Relaxed structures: CrTe5

In CrTe5, every Cr atom was replaced by V, Ge, Zr or Hf. Each began in the structure of CrTe5, and the atoms and the lattice relaxed within its symmetry.

CrTe5 (Cmcm), spin-polarized, relaxed in r2SCAN+rVV10 (our DFT code):
{"group": "Cmcm", "cell": {"a": 3.861, "b": 14.129, "c": 13.931}, "sites": [["Cr", "4c", 0, 0.1816, 0.75], ["Te", "4c", 0, 0.1747, 0.25], ["Te", "8f", 0, 0.2897, 0.5669], ["Te", "8f", 0, 0.4283, 0.1527]]}

CrTe5 (Cmcm), spin-polarized, relaxed in rVV10 (our DFT code):
{"group": "Cmcm", "cell": {"a": 3.869, "b": 13.946, "c": 14.192}, "sites": [["Cr", "4c", 0, 0.1865, 0.75], ["Te", "4c", 0, 0.1675, 0.25], ["Te", "8f", 0, 0.2952, 0.5671], ["Te", "8f", 0, 0.4234, 0.1522]]}

CrTe5 (Cmcm), spin-polarized, relaxed in BEEF-vdW (VASP):
{"group": "Cmcm", "cell": {"a": 3.886, "b": 14.537, "c": 14.262}, "sites": [["Cr", "4c", 0, 0.183, 0.75], ["Te", "4c", 0, 0.1774, 0.25], ["Te", "8f", 0, 0.2874, 0.5682], ["Te", "8f", 0, 0.4233, 0.1542]]}

VTe5 (Cmcm), spin-polarized, relaxed in rVV10 (our DFT code):
{"group": "Cmcm", "cell": {"a": 3.958, "b": 14.283, "c": 13.765}, "sites": [["Te", "4c", 0, 0.1648, 0.25], ["Te", "8f", 0, 0.2926, 0.5703], ["Te", "8f", 0, 0.4228, 0.1514], ["V", "4c", 0, 0.1904, 0.75]]}

VTe5 (Cmcm), spin-polarized, relaxed in BEEF-vdW (VASP):
{"group": "Cmcm", "cell": {"a": 3.947, "b": 14.874, "c": 13.77}, "sites": [["Te", "4c", 0, 0.1712, 0.25], ["Te", "8f", 0, 0.2886, 0.571], ["Te", "8f", 0, 0.4178, 0.1524], ["V", "4c", 0, 0.1908, 0.75]]}

GeTe5 (Cmcm), unstable to distortion according to a learned potential, relaxed in rVV10 (our DFT code):
{"group": "Cmcm", "cell": {"a": 4.084, "b": 16.256, "c": 12.479}, "sites": [["Ge", "4c", 0, 0.1051, 0.75], ["Te", "4c", 0, 0.221, 0.25], ["Te", "8f", 0, 0.3025, 0.5659], ["Te", "8f", 0, 0.4891, 0.1266]]}

ZrTe5 (Cmcm), relaxed in r2SCAN+rVV10 (our DFT code):
{"group": "Cmcm", "cell": {"a": 4.01, "b": 14.767, "c": 13.755}, "sites": [["Te", "4c", 0, 0.1658, 0.25], ["Te", "8f", 0, 0.2891, 0.5647], ["Te", "8f", 0, 0.4309, 0.15], ["Zr", "4c", 0, 0.1838, 0.75]]}

ZrTe5 (Cmcm), relaxed in rVV10 (our DFT code):
{"group": "Cmcm", "cell": {"a": 4.067, "b": 14.735, "c": 13.948}, "sites": [["Te", "4c", 0, 0.1629, 0.25], ["Te", "8f", 0, 0.2912, 0.5647], ["Te", "8f", 0, 0.4315, 0.1492], ["Zr", "4c", 0, 0.184, 0.75]]}

ZrTe5 (Cmcm), relaxed in BEEF-vdW (VASP):
{"group": "Cmcm", "cell": {"a": 4.055, "b": 15.398, "c": 14.004}, "sites": [["Te", "4c", 0, 0.1692, 0.25], ["Te", "8f", 0, 0.2873, 0.5655], ["Te", "8f", 0, 0.4253, 0.1509], ["Zr", "4c", 0, 0.1854, 0.75]]}

HfTe5 (Cmcm), relaxed in r2SCAN+rVV10 (our DFT code):
{"group": "Cmcm", "cell": {"a": 3.98, "b": 14.726, "c": 13.773}, "sites": [["Hf", "4c", 0, 0.1854, 0.75], ["Te", "4c", 0, 0.1651, 0.25], ["Te", "8f", 0, 0.2896, 0.5653], ["Te", "8f", 0, 0.4285, 0.15]]}

HfTe5 (Cmcm), relaxed in BEEF-vdW (VASP):
{"group": "Cmcm", "cell": {"a": 4.028, "b": 15.36, "c": 14.015}, "sites": [["Hf", "4c", 0, 0.1866, 0.75], ["Te", "4c", 0, 0.1689, 0.25], ["Te", "8f", 0, 0.2876, 0.566], ["Te", "8f", 0, 0.4232, 0.1508]]}

HfTe5 (Cmcm), held on the lattice of CrTe5, relaxed in r2SCAN+rVV10 (our DFT code):
{"group": "Cmcm", "cell": {"a": 3.861, "b": 14.129, "c": 13.928}, "sites": [["Hf", "4c", 0, 0.1887, 0.75], ["Te", "4c", 0, 0.1562, 0.25], ["Te", "8f", 0, 0.2937, 0.5642], ["Te", "8f", 0, 0.4305, 0.1508]]}

HfTe5 (Cmcm), held on the lattice of CrTe5, relaxed in rVV10 (our DFT code):
{"group": "Cmcm", "cell": {"a": 3.87, "b": 13.944, "c": 14.195}, "sites": [["Hf", "4c", 0, 0.1912, 0.75], ["Te", "4c", 0, 0.15, 0.25], ["Te", "8f", 0, 0.298, 0.5633], ["Te", "8f", 0, 0.4302, 0.1499]]}

HfTe5 (Cmcm), held on the lattice of CrTe5, relaxed in BEEF-vdW (VASP):
{"group": "Cmcm", "cell": {"a": 3.886, "b": 14.535, "c": 14.264}, "sites": [["Hf", "4c", 0, 0.1899, 0.75], ["Te", "4c", 0, 0.1578, 0.25], ["Te", "8f", 0, 0.2925, 0.5649], ["Te", "8f", 0, 0.4273, 0.1522]]}
